Relaxed structures: amorphous Ge25Te50Se25

A learned potential made each cell by melting and quenching, and DFT then relaxed it at 0 K.

A cell of the glass, with its volume free (25 Ge, 25 Se and 50 Te atoms), relaxed in r2SCAN+rVV10:
100
Lattice="15.0618 0 0 0 15.0618 0 0 0 15.0618" pbc="T T T"
Ge 1.091 2.958 0.095
Te 10.629 9.128 0.052
Te 14.5 0.911 0.267
Te 7.268 3.187 0.445
Te 3.414 14.556 0.443
Se 12.286 11.949 0.632
Te 10.003 0.272 0.674
Te 12.191 3.482 1.013
Ge 8.356 13.319 1.136
Te 4.844 4.135 1.286
Ge 14.563 11.151 1.303
Ge 4.914 8.347 1.382
Te 10.429 5.548 1.739
Se 6.326 6.51 2.006
Ge 8.107 1.328 2.11
Se 1.271 3.958 2.25
Se 2.718 8.034 2.201
Se 6.582 14.574 2.224
Se 6.1 10.128 2.457
Ge 13.996 4.311 2.702
Ge 11.523 12.143 2.845
Te 0.058 13.614 2.803
Se 9.161 11.917 2.935
Se 13.545 6.621 3.046
Te 4.197 11.657 3.424
Te 12.501 14.307 3.879
Ge 3.192 9.381 4.14
Te 12.443 10.069 4.145
Se 9.142 2.028 4.173
Te 9.009 8.249 4.165
Ge 6.629 7.046 4.341
Se 13.476 3.117 4.715
Se 7.153 4.835 4.92
Te 0.115 6.769 4.99
Te 1.395 12.509 5.048
Te 5.133 2.529 5.087
Se 1.117 9.968 5.173
Ge 9.932 14.583 5.184
Te 3.982 15.008 5.441
Te 1.428 0.978 5.615
Te 10.571 6.51 5.67
Te 4.61 7.902 5.787
Ge 7.428 1.709 5.934
Te 7.435 14.231 6.247
Ge 14.344 4.7 6.275
Ge 12.182 11.089 6.531
Se 10.115 12.238 6.829
Se 11.044 0.787 7.023
Se 1.45 4.726 7.299
Ge 7.726 5.281 7.316
Te 7.903 9.16 7.345
Se 13.677 12.751 7.369
Se 8.503 2.931 7.652
Te 5.076 11.476 7.728
Ge 10.16 7.946 7.853
Te 12.433 4.712 8.024
Ge 11.619 13.795 8.001
Ge 1.313 0.582 8.213
Te 5.131 4.81 8.29
Te 12.286 9.344 8.42
Se 1.832 13.382 8.602
Se 14.115 0.868 8.972
Ge 4.142 13.405 9.235
Se 2.773 2.004 9.399
Te 5.537 0.528 9.59
Te 14.144 6.4 9.576
Ge 7.397 8.131 9.691
Te 1.154 4.083 9.772
Te 3.43 8.271 9.933
Ge 5.45 6.663 10.053
Ge 4.911 10.427 10.11
Te 7.833 14.145 10.084
Te 9.579 6.849 10.184
Se 11.149 13.892 10.334
Te 11.144 2.832 10.522
Te 7.088 3.527 10.461
Te 0.267 9.074 11.169
Se 6.984 9.943 11.179
Ge 14.327 0.222 11.277
Se 3.985 12.219 11.324
Te 13.173 12.942 11.623
Te 12.551 6.097 11.828
Se 1.561 0.337 12.006
Te 5.932 5.35 12.289
Te 9.077 2.631 12.371
Ge 13.122 8.583 12.503
Te 12.9 2.049 12.595
Te 10.977 10.079 12.58
Te 8.249 14.638 12.77
Te 0.291 4.608 13.268
Se 2.387 6.183 13.432
Ge 1.293 8.311 13.506
Te 5.255 8.381 13.915
Te 3.111 10.167 13.903
Te 0.385 11.961 13.855
Te 7.588 12.066 14.12
Ge 1.205 14.389 14.136
Te 9.652 6.562 14.388
Te 3.599 2.119 14.575
Te 14.098 8.359 14.915

A cell of the glass, with its volume free (25 Ge, 25 Se and 50 Te atoms), relaxed in r2SCAN+rVV10:
100
Lattice="14.8929 0 0 0 14.8929 0 0 0 14.8929" pbc="T T T"
Te 13.905 0.836 0.069
Te 8.219 11.374 0.138
Te 10.589 9.935 0.175
Te 12.326 6.81 0.29
Se 6.495 5.373 0.413
Te 4.775 12.218 0.604
Te 2.882 14.173 1.028
Se 2.502 5.751 1.129
Te 13.596 4.519 1.189
Se 4.645 2.307 1.506
Ge 4.611 4.731 1.692
Se 5.077 8.494 1.847
Te 0.884 9.419 1.947
Te 13.311 12.356 1.969
Se 7.701 14.769 2.086
Ge 2.862 7.767 2.399
Ge 7.388 5.325 2.631
Se 8.611 3.261 2.707
Ge 6.075 13.148 2.69
Ge 6.667 1.883 2.83
Se 8.668 7.342 2.819
Te 10.705 9.805 2.967
Te 2.067 2.555 3.207
Te 11.58 0.856 3.405
Se 7.409 11.282 3.412
Te 11.013 12.757 3.475
Ge 14.042 5.019 3.723
Ge 5.522 9.857 3.737
Te 0.33 13.454 3.704
Se 5.349 5.184 3.897
Se 3.566 11.063 4.308
Se 14.718 2.856 4.497
Te 11.588 5.333 4.639
Se 2.715 7.203 4.725
Ge 4.7 13.157 4.826
Ge 0.393 6.782 5.018
Ge 8.181 7.636 5.139
Te 6.078 1.579 5.324
Ge 3.475 1.755 5.3
Te 13.862 8.989 5.283
Se 6.069 8.632 5.703
Se 2.814 14.355 5.673
Te 10.445 1.625 5.753
Te 10.012 9.343 5.978
Ge 11.86 7.493 6.069
Te 14.272 12.66 6.167
Te 8.265 5.326 6.383
Te 8.733 14.343 6.493
Te 6.056 12.333 6.986
Se 0.306 5.989 7.228
Te 1.537 11.181 7.244
Te 2.977 3.067 7.503
Te 5.963 5.849 7.802
Te 10.563 12.665 7.9
Te 12.144 0.905 7.976
Te 13.347 3.463 7.969
Ge 14.381 8.302 8.113
Se 12.037 7.015 8.437
Te 1.286 1.177 8.486
Te 5.57 14.53 8.498
Te 4.333 9.476 8.752
Te 8.48 9.237 8.969
Se 12.525 10.667 9.035
Te 2.816 7.279 9.357
Ge 3.055 14.391 9.393
Ge 11.038 8.962 9.602
Se 6.33 2.661 9.74
Te 1.531 12.258 9.799
Ge 6.772 5.003 10.157
Ge 10.706 13.827 10.287
Se 9.375 0.933 10.395
Se 9.12 5.167 10.431
Te 14.37 3.588 10.529
Te 13.147 14.672 10.811
Te 0.805 8.566 10.896
Te 5.007 10.647 11.143
Ge 7.504 9.869 11.299
Se 4.065 0.034 11.771
Ge 5.263 2.232 11.814
Te 11.703 7.828 11.9
Te 3.337 3.924 11.971
Se 10.763 12.212 12.048
Te 5.362 5.986 12.142
Se 6.993 13.536 12.15
Te 12.258 3.82 12.278
Ge 9.5 6.459 12.42
Ge 8.412 0.507 12.524
Ge 8.5 11.765 12.502
Se 0.885 13.476 12.615
Ge 12.269 1.248 12.917
Te 7.513 7.992 13.118
Te 1.758 7.155 13.179
Te 13.974 10.221 13.227
Se 6.998 2.212 13.433
Ge 2.333 0.238 13.512
Te 1.073 2.484 14.031
Te 10.236 0.458 14.361
Te 9.839 5.04 14.531
Te 1.133 11.66 14.55
Ge 14.683 8.121 14.708

A cell of the glass, with its volume free (25 Ge, 25 Se and 50 Te atoms), relaxed in r2SCAN+rVV10:
100
Lattice="15.1525 0 0 0 15.1525 0 0 0 15.1525" pbc="T T T"
Te 10.927 3.815 0.007
Se 15.074 3.128 0.091
Ge 9.9 12.157 0.268
Ge 13.043 12.116 0.548
Te 5.297 11.542 0.579
Se 14.839 7.131 0.724
Ge 0.924 5.11 0.949
Ge 8.282 8.553 0.997
Ge 2.716 11.582 0.979
Se 11.393 13.62 1.405
Ge 6.849 1.921 1.507
Te 6.292 7.045 1.635
Se 10.249 7.393 1.622
Te 12.198 2.154 1.72
Se 1.961 13.703 1.8
Te 4.467 3.034 1.875
Te 6.581 14.483 1.895
Te 8.419 10.969 2.144
Te 14.297 10.736 2.36
Te 2.511 9.599 2.666
Te 10.082 0.924 3.07
Te 8.434 3.101 3.219
Se 0.964 4.398 3.205
Ge 0.299 12.868 3.285
Se 14.018 14.779 3.371
Te 5.012 10.273 3.591
Ge 10.792 10.866 3.693
Ge 9.665 6.988 3.919
Te 7.098 6.28 4.155
Te 11.394 5.022 4.293
Te 4.498 2.465 4.617
Te 1.771 6.258 4.731
Se 9.541 12.744 4.761
Te 14.673 7.84 4.961
Te 5.463 12.947 4.998
Te 2.75 0.49 5.27
Se 1.317 12.267 5.33
Te 9.867 9.021 5.472
Ge 14.008 0.042 5.726
Te 12.852 6.232 6.25
Te 7.047 0.115 6.27
Te 0.537 1.915 6.345
Ge 10.908 13.129 6.624
Ge 14.756 13.109 6.747
Te 11.697 0.486 6.81
Te 12.836 11.365 6.796
Te 7.861 3.083 7.003
Se 6.613 9.669 7.137
Ge 5.279 11.677 7.24
Se 4.235 6.814 7.35
Se 3.166 10.619 7.674
Te 9.074 5.502 8.025
Se 3.848 3.258 8.126
Ge 4.705 8.935 8.308
Ge 7.698 14.045 8.442
Se 9.595 12.573 8.544
Se 0.694 5.029 8.64
Te 12.632 3.539 8.693
Ge 3.06 5.342 8.834
Ge 6.155 3.597 8.904
Te 0.999 13.73 8.871
Se 5.796 12.839 9.222
Se 13.108 7.55 9.501
Ge 6.753 6.004 9.583
Te 13.045 1.111 9.962
Se 1.499 8.584 9.958
Te 9.069 8.57 9.981
Ge 0.04 6.71 10.168
Te 10.299 4.189 10.25
Te 15.087 11.783 10.436
Te 8.294 0.417 10.452
Te 5.831 1.571 10.538
Se 5.156 9.228 10.658
Te 10.88 10.39 10.967
Se 3.792 5.6 11.104
Ge 3.328 7.933 11.32
Te 1.623 2.456 11.519
Ge 12.425 8.428 11.634
Te 13.285 13.259 11.918
Te 7.704 5.041 11.951
Se 15.11 5.726 12.335
Ge 8.93 7.309 12.282
Te 2.549 15.054 12.267
Te 13.646 2.282 12.393
Te 10.847 2.266 12.864
Se 14.176 9.486 12.907
Te 11.283 6.794 13.26
Te 5.013 13.114 13.365
Se 8.834 13.149 13.578
Ge 0.345 7.649 13.653
Te 7.669 9.113 13.702
Te 1.559 11.286 13.794
Te 2.87 8.522 13.853
Ge 2.002 2.962 14.047
Te 7.467 1.877 14.132
Te 14.829 13.61 14.228
Ge 7.011 14.482 14.47
Se 11.531 10.609 14.621
Se 2.881 5.112 14.705
Te 3.49 0.972 14.776

A cell of the glass, with its volume free (25 Ge, 25 Se and 50 Te atoms), relaxed in r2SCAN+rVV10:
100
Lattice="14.916 0 0 0 14.916 0 0 0 14.916" pbc="T T T"
Te 13.4 1.821 0.072
Te 5.929 2.208 0.064
Te 0.401 13.519 0.142
Ge 13.336 9.379 0.195
Ge 5.001 9.99 0.303
Te 3.647 4.753 0.363
Se 8.081 7.082 0.909
Ge 8.332 2.646 1.153
Te 1.298 5.949 1.252
Te 8.769 11.228 1.28
Te 2.17 2.506 1.383
Te 11.606 7.952 1.521
Te 6.018 12.123 1.548
Te 9.447 0.286 1.647
Se 0.184 9.892 1.724
Te 12.015 3.77 1.754
Se 4.595 8.458 2.087
Te 14.701 0.711 2.337
Se 3.19 12.404 2.559
Ge 6.806 7.746 2.799
Te 4.156 1.536 3.058
Ge 8.204 3.976 3.309
Se 11.571 9.87 3.27
Ge 13.851 9.39 3.705
Ge 4.963 11.019 3.821
Te 13.685 6.744 3.997
Te 10.445 4.959 4.09
Te 6.248 5.55 4.06
Se 7.849 9.447 4.142
Te 11.427 1.401 4.214
Te 12.229 13.609 4.179
Ge 3.378 14.071 4.377
Te 7.329 2.015 4.868
Te 2.085 4.394 4.894
Te 6.096 13.453 4.911
Te 0.116 11.236 5.126
Te 0.442 0.33 5.557
Ge 0.436 6.17 5.884
Te 13.203 2.066 6.302
Te 4.795 7.79 6.274
Ge 7.158 8.699 6.344
Se 11.052 10.507 6.415
Ge 1.788 2.369 6.513
Ge 11.493 12.866 6.573
Se 1.651 8.036 6.674
Se 4.009 1.604 6.977
Te 9.169 7.13 6.975
Se 3.477 11.638 6.963
Te 9.469 14.348 7.136
Ge 0.039 9.724 7.212
Te 8.37 2.778 7.291
Ge 5.684 12.488 7.291
Te 11.74 4.693 7.732
Ge 14.298 5.247 7.924
Te 12.548 9.043 7.892
Te 6.482 4.676 7.976
Te 7.405 10.686 8.028
Se 13.275 13.27 8.09
Te 0.519 3.007 8.736
Te 3.203 5.455 8.78
Ge 3.806 0.522 9.099
Ge 2.641 11.874 9.149
Te 6.048 14.183 9.243
Te 4.274 7.982 9.349
Se 0.69 10.574 9.369
Se 1.889 14.121 9.555
Se 14.361 6.879 9.671
Te 9.395 7.836 9.669
Te 9.498 13.634 9.899
Ge 12.064 13.141 10.105
Ge 5.868 3.518 10.232
Te 11.884 4.349 10.552
Te 10.913 1.663 10.673
Ge 1.59 6.15 10.676
Se 4.227 11.06 10.74
Te 9.162 5.454 10.924
Se 7.591 2 11.026
Te 3.657 2.31 10.983
Se 12.237 10.94 11.004
Te 13.114 0.128 11.6
Se 2.814 7.83 11.706
Se 6.144 5.17 11.99
Te 0.719 4.316 12.317
Te 0.475 12.239 12.433
Ge 3.033 11.875 12.666
Se 9.442 12.998 12.845
Te 14.436 8.462 12.945
Ge 7.238 3.279 13.032
Se 10.013 8.967 13.014
Ge 10.94 11.195 12.988
Se 6.351 9.42 13.387
Te 4.32 14.024 13.427
Te 1.929 0.433 13.656
Ge 14.725 6.077 14.022
Se 9.278 3.744 14.147
Te 11.064 14.869 14.313
Te 12.196 5.486 14.365
Se 2.832 10.24 14.395
Ge 8.331 9.198 14.687
Se 12.362 11.553 14.863

A cell of the glass, with its volume free (25 Ge, 25 Se and 50 Te atoms), relaxed in r2SCAN+rVV10:
100
Lattice="14.9451 0 0 0 14.9451 0 0 0 14.9451" pbc="T T T"
Te 10.003 8.215 0.013
Se 9.045 4.196 0.078
Se 5.287 10.567 0.141
Te 1.376 5.318 0.18
Ge 10.856 5.712 0.218
Ge 3.721 12.356 0.206
Te 7.316 7.72 0.355
Ge 1.495 8.985 0.403
Ge 11.45 13.067 0.354
Te 7.161 0.408 0.586
Se 2.889 1.628 1.121
Se 14.344 8.208 1.325
Se 12.469 11.152 1.333
Se 5.771 4.292 1.443
Te 12.996 2.516 1.474
Se 10.278 14.677 1.752
Ge 8.007 4.534 2.178
Te 8.496 10.976 2.245
Se 3.933 13.345 2.326
Te 12.19 5.08 2.381
Se 2.704 8.896 2.463
Te 0.695 3.566 2.799
Ge 7.084 1.117 3.104
Ge 10.934 10.6 3.117
Se 8.41 6.598 3.333
Te 12.976 0.509 3.413
Ge 0.487 8.773 3.384
Ge 9.303 13.186 3.37
Ge 4.895 3.835 3.604
Se 8.686 2.791 3.669
Ge 5.773 7.004 3.664
Te 5.191 11.494 3.724
Se 4.928 1.518 4.01
Te 2.692 5.09 4.143
Te 11.685 8.308 4.102
Te 14.615 11.12 4.186
Te 0.46 1.191 4.714
Se 11.094 12.4 4.713
Se 7.82 14.426 4.703
Te 14.91 6.88 5.156
Se 5.937 5.111 5.407
Te 5.655 8.811 5.666
Te 3.258 11.717 5.732
Ge 8.452 5.438 5.793
Se 3.554 14.214 5.945
Te 11.738 3.556 5.995
Ge 11.217 8.985 6.603
Se 9.043 9.868 6.563
Ge 7.837 7.797 6.749
Ge 14.693 10.475 6.694
Te 14.432 3.49 6.79
Te 11.203 0.989 6.876
Te 14.237 14.24 6.863
Te 2.671 3.136 6.983
Te 1.158 8.327 7.188
Se 12.507 10.676 7.627
Te 6.152 1.705 7.662
Se 6.74 12.485 7.706
Ge 5.138 14.258 7.717
Se 11.385 6.913 7.803
Te 3.365 5.72 8.014
Te 0.938 12.37 8.032
Te 8.68 0.93 8.472
Te 7.204 4.754 8.725
Te 2.022 1.474 9.184
Te 3.978 9.598 9.197
Te 14.179 4.954 9.28
Ge 9.652 3.506 9.435
Te 7.572 7.387 9.361
Ge 5.388 11.771 9.536
Te 11.845 1.29 9.591
Se 4.08 13.754 9.809
Ge 11.376 7.753 10.07
Te 11.782 13.223 10.138
Ge 1.151 3.621 10.395
Se 9.903 9.562 10.427
Te 3.298 5.126 10.667
Te 13.823 8.16 10.847
Se 6.805 11.478 11.435
Te 7.679 0.155 11.467
Te 10.119 5.867 11.461
Te 2.89 10.385 11.679
Ge 11.362 11.017 11.691
Te 0.646 14.92 11.707
Te 8.649 2.727 11.893
Ge 10.116 14.159 11.937
Te 0.395 2.451 12.746
Te 6.36 7.698 12.713
Ge 5.305 10.096 12.752
Te 12.245 5.052 13.039
Te 11.323 1.224 13.091
Se 4.617 2.687 13.073
Te 13.026 9.536 13.108
Te 2.118 7.448 13.345
Se 4.138 13.907 13.401
Te 9.623 12.082 13.561
Te 13.297 14.203 13.843
Ge 2.577 3.127 14.243
Te 1.322 11.469 14.464
Ge 4.719 0.881 14.693

A cell of the glass, with its volume free (25 Ge, 25 Se and 50 Te atoms), relaxed in r2SCAN+rVV10:
100
Lattice="15.0161 0 0 0 15.0161 0 0 0 15.0161" pbc="T T T"
Te 6.847 14.306 0.016
Ge 10.349 1.261 0.239
Te 4.175 7.91 0.267
Te 0.269 8.425 0.278
Se 13.451 11.449 0.334
Ge 7.888 1.666 0.377
Te 1.167 4.457 0.438
Te 12.198 5.611 0.438
Te 2.608 12.149 0.707
Se 14.505 0.223 0.8
Ge 12.735 13.64 0.859
Se 11.667 2.077 2.069
Te 4.01 0.784 2.168
Se 7.353 3.07 2.224
Se 6.283 10.407 2.179
Ge 13.667 5.199 2.64
Te 0.029 7.636 2.974
Te 4.08 8.111 3.08
Se 12.061 13.255 3.105
Te 11.852 8.964 3.168
Te 1.866 2.129 3.3
Se 8.808 14.679 3.339
Se 8.222 7.389 3.371
Ge 11.072 0.359 3.634
Te 5.466 12.492 3.625
Te 2.323 6.147 3.758
Te 2.834 11.974 3.807
Ge 7.483 1.52 4.049
Te 11.423 6.036 3.995
Ge 7.43 9.531 4.041
Te 0.331 14.931 4.073
Se 8.865 11.281 4.723
Te 5.178 0.646 4.811
Te 14.582 11.731 4.903
Se 5.586 4.779 4.957
Te 14.756 4.018 5.196
Ge 6.936 6.726 5.251
Ge 10.893 10.156 5.268
Ge 12.123 3.711 5.541
Se 6.032 8.824 5.886
Te 11.96 1.056 6.009
Se 8.587 2.37 5.989
Ge 12.075 7.006 6.378
Te 14.376 8.271 6.431
Te 12.252 12.05 6.548
Te 1.455 0.183 6.613
Ge 6.982 3.96 6.723
Se 10.216 8.455 6.788
Te 1.628 11.26 6.75
Se 2.738 3.626 7.147
Se 8.295 5.933 7.079
Te 5.624 11.874 7.263
Ge 0.548 4.433 7.617
Te 7.519 13.795 7.691
Te 11.94 4.912 7.895
Se 4.518 6.971 8.415
Te 14.545 14.407 8.38
Te 0.464 6.897 8.52
Te 9.755 12.358 8.53
Ge 3.885 4.736 8.85
Te 10.167 0.324 9.065
Te 6.061 3.312 9.085
Se 7.866 9.025 9.196
Te 0.345 11.817 9.156
Se 14.503 3.061 9.263
Ge 6.769 6.492 9.501
Te 9.795 3.278 9.761
Se 11.856 8.418 9.75
Te 4.601 11.408 9.868
Te 2.605 0.329 10.145
Ge 1.352 2.618 10.685
Ge 9.679 8.467 10.733
Te 5.253 0.453 10.939
Se 2.71 4.592 10.939
Ge 6.415 9.915 10.977
Te 11.685 12.161 11.448
Te 8.796 14.673 11.49
Ge 9.064 2.179 11.934
Te 13.884 5.89 11.856
Te 5.293 7.648 11.858
Ge 12.875 8.259 11.94
Te 9.155 6.215 11.974
Te 12.815 0.911 12.164
Se 14.826 9.645 12.203
Ge 10.085 10.281 12.319
Se 0.259 13.372 12.343
Te 7.723 11.126 12.949
Te 14.976 2.489 12.971
Ge 13.742 11.648 12.974
Te 3.969 11.94 13.173
Se 11.162 2.593 13.287
Ge 4.821 14.42 13.308
Te 7.322 3.324 13.484
Te 7.179 7.169 13.792
Se 11.397 8.872 13.753
Te 2.882 0.944 14.208
Ge 14.456 6.113 14.359
Ge 1.123 13.981 14.547
Se 10.756 14.046 14.613
Te 3.789 5.265 14.809
